Relaxed structures: Zr6N

In Zr6N, one N atom in 4 was replaced by C, P or As. All runs used one cell of 28 atoms, in which the atoms and the lattice relaxed.

Zr6N (C2/m), relaxed in r2SCAN:
{"group": "C2/m", "cell": {"a": 5.686, "b": 9.846, "c": 5.179, "beta": 90.0}, "sites": [["N", "2a", 0, 0, 0], ["Zr", "4i", 0.1744, 0.5, 0.7507], ["Zr", "8j", 0.1627, 0.1628, 0.7506]]}

Zr6N (C2/m), relaxed in PBEsol:
{"group": "C2/m", "cell": {"a": 5.611, "b": 9.713, "c": 5.12, "beta": 90.01}, "sites": [["N", "2a", 0, 0, 0], ["Zr", "4i", 0.1733, 0.5, 0.7508], ["Zr", "8j", 0.1632, 0.1633, 0.7507]]}

Zr6N (started in C2/m), relaxed in HSE06:
{"group": "P-31m", "cell": {"a": 5.67, "c": 5.182}, "sites": [["N", "1a", 0, 0, 0], ["Zr", "6k", 0, 0.3247, 0.7506]]}

Zr6N (C2/m), relaxed in HISS:
{"group": "C2/m", "cell": {"a": 5.675, "b": 9.829, "c": 5.197, "beta": 90.01}, "sites": [["N", "2a", 0, 0, 0], ["Zr", "4i", 0.1757, 0.5, 0.7505], ["Zr", "8j", 0.1622, 0.1621, 0.7504]]}

C substituting for N in Zr6N (C2/m), 1 in 4, relaxed in r2SCAN:
{"group": "C2/m", "cell": {"a": 11.852, "b": 9.864, "c": 11.385, "beta": 118.68}, "sites": [["C", "2a", 0, 0, 0], ["N", "2c", 0, 0, 0.5], ["N", "4i", 0.0007, 0.5, 0.2504], ["Zr", "4i", 0.1233, 0.5, 0.9741], ["Zr", "4i", 0.1249, 0.5, 0.475], ["Zr", "4i", 0.125, 0, 0.7246], ["Zr", "4i", 0.1263, 0, 0.2268], ["Zr", "8j", 0.1233, 0.3377, 0.7299], ["Zr", "8j", 0.1245, 0.1627, 0.4812], ["Zr", "8j", 0.1258, 0.3379, 0.2318], ["Zr", "8j", 0.1263, 0.1634, 0.9814]]}

C substituting for N in Zr6N (C2/m), 1 in 4, relaxed in PBEsol:
{"group": "C2/m", "cell": {"a": 11.713, "b": 9.727, "c": 11.236, "beta": 118.68}, "sites": [["C", "2a", 0, 0, 0], ["N", "2c", 0, 0, 0.5], ["N", "4i", 0.0007, 0.5, 0.2503], ["Zr", "4i", 0.1232, 0.5, 0.9746], ["Zr", "4i", 0.1249, 0.5, 0.4756], ["Zr", "4i", 0.125, 0, 0.7251], ["Zr", "4i", 0.1265, 0, 0.2276], ["Zr", "8j", 0.1231, 0.3372, 0.7295], ["Zr", "8j", 0.1244, 0.1633, 0.4811], ["Zr", "8j", 0.1258, 0.3373, 0.2316], ["Zr", "8j", 0.1265, 0.1641, 0.9813]]}

C substituting for N in Zr6N (C2/m), 1 in 4, relaxed in HSE06:
{"group": "C2/m", "cell": {"a": 11.857, "b": 9.835, "c": 11.355, "beta": 118.59}, "sites": [["C", "2a", 0, 0, 0], ["N", "2c", 0, 0, 0.5], ["N", "4i", 0.0005, 0.5, 0.2503], ["Zr", "4i", 0.1235, 0.5, 0.9738], ["Zr", "4i", 0.1247, 0.5, 0.4744], ["Zr", "4i", 0.1249, 0, 0.7241], ["Zr", "4i", 0.1262, 0, 0.2262], ["Zr", "8j", 0.1234, 0.338, 0.7303], ["Zr", "8j", 0.1244, 0.1622, 0.4813], ["Zr", "8j", 0.1255, 0.3383, 0.2319], ["Zr", "8j", 0.1261, 0.1629, 0.9816]]}

C substituting for N in Zr6N (C2/m), 1 in 4, relaxed in HISS:
{"group": "C2/m", "cell": {"a": 11.885, "b": 9.845, "c": 11.366, "beta": 118.56}, "sites": [["C", "2a", 0, 0, 0], ["N", "2c", 0, 0, 0.5], ["N", "4i", 0.0006, 0.5, 0.2503], ["Zr", "4i", 0.1236, 0.5, 0.9737], ["Zr", "4i", 0.1247, 0.5, 0.4742], ["Zr", "4i", 0.1249, 0, 0.7239], ["Zr", "4i", 0.126, 0, 0.2258], ["Zr", "8j", 0.1236, 0.3381, 0.7305], ["Zr", "8j", 0.1245, 0.162, 0.4814], ["Zr", "8j", 0.1254, 0.3384, 0.232], ["Zr", "8j", 0.1259, 0.1626, 0.9816]]}

P substituting for N in Zr6N (C2/m), 1 in 4, relaxed in r2SCAN:
{"group": "C2/m", "cell": {"a": 12.013, "b": 9.901, "c": 11.403, "beta": 118.24}, "sites": [["N", "2c", 0, 0, 0.5], ["N", "4i", 0.0017, 0.5, 0.2501], ["P", "2a", 0, 0, 0], ["Zr", "4i", 0.1234, 0.5, 0.9727], ["Zr", "4i", 0.1236, 0.5, 0.471], ["Zr", "4i", 0.1242, 0, 0.7248], ["Zr", "4i", 0.1429, 0, 0.2471], ["Zr", "8j", 0.1216, 0.3373, 0.7288], ["Zr", "8j", 0.1254, 0.162, 0.483], ["Zr", "8j", 0.1273, 0.3384, 0.2309], ["Zr", "8j", 0.1378, 0.1744, 0.9822]]}

P substituting for N in Zr6N (C2/m), 1 in 4, relaxed in PBEsol:
{"group": "C2/m", "cell": {"a": 11.865, "b": 9.769, "c": 11.255, "beta": 118.23}, "sites": [["N", "2c", 0, 0, 0.5], ["N", "4i", 0.0012, 0.5, 0.2496], ["P", "2a", 0, 0, 0], ["Zr", "4i", 0.1228, 0.5, 0.4714], ["Zr", "4i", 0.1235, 0, 0.7249], ["Zr", "4i", 0.1236, 0.5, 0.9734], ["Zr", "4i", 0.1426, 0, 0.2482], ["Zr", "8j", 0.1213, 0.3369, 0.7284], ["Zr", "8j", 0.1253, 0.1623, 0.4829], ["Zr", "8j", 0.1271, 0.3382, 0.2308], ["Zr", "8j", 0.1374, 0.1761, 0.9817]]}

P substituting for N in Zr6N (C2/m), 1 in 4, relaxed in HSE06:
{"group": "C2/m", "cell": {"a": 12.007, "b": 9.87, "c": 11.371, "beta": 118.18}, "sites": [["N", "2c", 0, 0, 0.5], ["N", "4i", 0.0017, 0.5, 0.25], ["P", "2a", 0, 0, 0], ["Zr", "4i", 0.124, 0.5, 0.9728], ["Zr", "4i", 0.1242, 0.5, 0.4706], ["Zr", "4i", 0.1245, 0, 0.725], ["Zr", "4i", 0.1432, 0, 0.2463], ["Zr", "8j", 0.1225, 0.3375, 0.7295], ["Zr", "8j", 0.1257, 0.1615, 0.4833], ["Zr", "8j", 0.1274, 0.3384, 0.231], ["Zr", "8j", 0.1384, 0.1731, 0.9833]]}

P substituting for N in Zr6N (C2/m), 1 in 4, relaxed in HISS:
{"group": "C2/m", "cell": {"a": 12.026, "b": 9.881, "c": 11.395, "beta": 118.31}, "sites": [["N", "2c", 0, 0, 0.5], ["N", "4i", 0.0015, 0.5, 0.25], ["P", "2a", 0, 0, 0], ["Zr", "4i", 0.1242, 0.5, 0.973], ["Zr", "4i", 0.1245, 0.5, 0.4707], ["Zr", "4i", 0.125, 0, 0.7251], ["Zr", "4i", 0.1428, 0, 0.2458], ["Zr", "8j", 0.1229, 0.3376, 0.7298], ["Zr", "8j", 0.126, 0.1616, 0.4837], ["Zr", "8j", 0.1275, 0.3384, 0.2313], ["Zr", "8j", 0.1386, 0.1722, 0.9837]]}

As substituting for N in Zr6N (C2/m), 1 in 4, relaxed in r2SCAN:
{"group": "C2/m", "cell": {"a": 12.059, "b": 9.922, "c": 11.416, "beta": 118.13}, "sites": [["As", "2a", 0, 0, 0], ["N", "2c", 0, 0, 0.5], ["N", "4i", 0.0018, 0.5, 0.2499], ["Zr", "4i", 0.1229, 0.5, 0.4694], ["Zr", "4i", 0.1234, 0.5, 0.9722], ["Zr", "4i", 0.1237, 0, 0.7248], ["Zr", "4i", 0.1481, 0, 0.2532], ["Zr", "8j", 0.121, 0.337, 0.7284], ["Zr", "8j", 0.1256, 0.1616, 0.4836], ["Zr", "8j", 0.1275, 0.3385, 0.2305], ["Zr", "8j", 0.141, 0.1777, 0.9827]]}

As substituting for N in Zr6N (C2/m), 1 in 4, relaxed in PBEsol:
{"group": "C2/m", "cell": {"a": 11.912, "b": 9.795, "c": 11.265, "beta": 118.11}, "sites": [["As", "2a", 0, 0, 0], ["N", "2c", 0, 0, 0.5], ["N", "4i", 0.001, 0.5, 0.2492], ["Zr", "4i", 0.1218, 0.5, 0.4698], ["Zr", "4i", 0.1228, 0, 0.7248], ["Zr", "4i", 0.1237, 0.5, 0.9728], ["Zr", "4i", 0.1477, 0, 0.2547], ["Zr", "8j", 0.1207, 0.3369, 0.7279], ["Zr", "8j", 0.1255, 0.162, 0.4837], ["Zr", "8j", 0.1272, 0.3387, 0.2302], ["Zr", "8j", 0.1403, 0.18, 0.9819]]}

As substituting for N in Zr6N (C2/m), 1 in 4, relaxed in HSE06:
{"group": "C2/m", "cell": {"a": 12.056, "b": 9.893, "c": 11.385, "beta": 118.08}, "sites": [["As", "2a", 0, 0, 0], ["N", "2c", 0, 0, 0.5], ["N", "4i", 0.0019, 0.5, 0.2499], ["Zr", "4i", 0.1237, 0.5, 0.4692], ["Zr", "4i", 0.1241, 0, 0.7251], ["Zr", "4i", 0.1242, 0.5, 0.9723], ["Zr", "4i", 0.1483, 0, 0.2523], ["Zr", "8j", 0.122, 0.3372, 0.7293], ["Zr", "8j", 0.1259, 0.1613, 0.4839], ["Zr", "8j", 0.1277, 0.3384, 0.2307], ["Zr", "8j", 0.1415, 0.1764, 0.9837]]}

As substituting for N in Zr6N (C2/m), 1 in 4, relaxed in HISS:
{"group": "C2/m", "cell": {"a": 12.073, "b": 9.904, "c": 11.406, "beta": 118.2}, "sites": [["As", "2a", 0, 0, 0], ["N", "2c", 0, 0, 0.5], ["N", "4i", 0.0019, 0.5, 0.2499], ["Zr", "4i", 0.1241, 0.5, 0.4693], ["Zr", "4i", 0.1243, 0.5, 0.9725], ["Zr", "4i", 0.1249, 0, 0.7254], ["Zr", "4i", 0.1477, 0, 0.2515], ["Zr", "8j", 0.1226, 0.3375, 0.7296], ["Zr", "8j", 0.1262, 0.1614, 0.4842], ["Zr", "8j", 0.1279, 0.3383, 0.2308], ["Zr", "8j", 0.1417, 0.175, 0.9839]]}
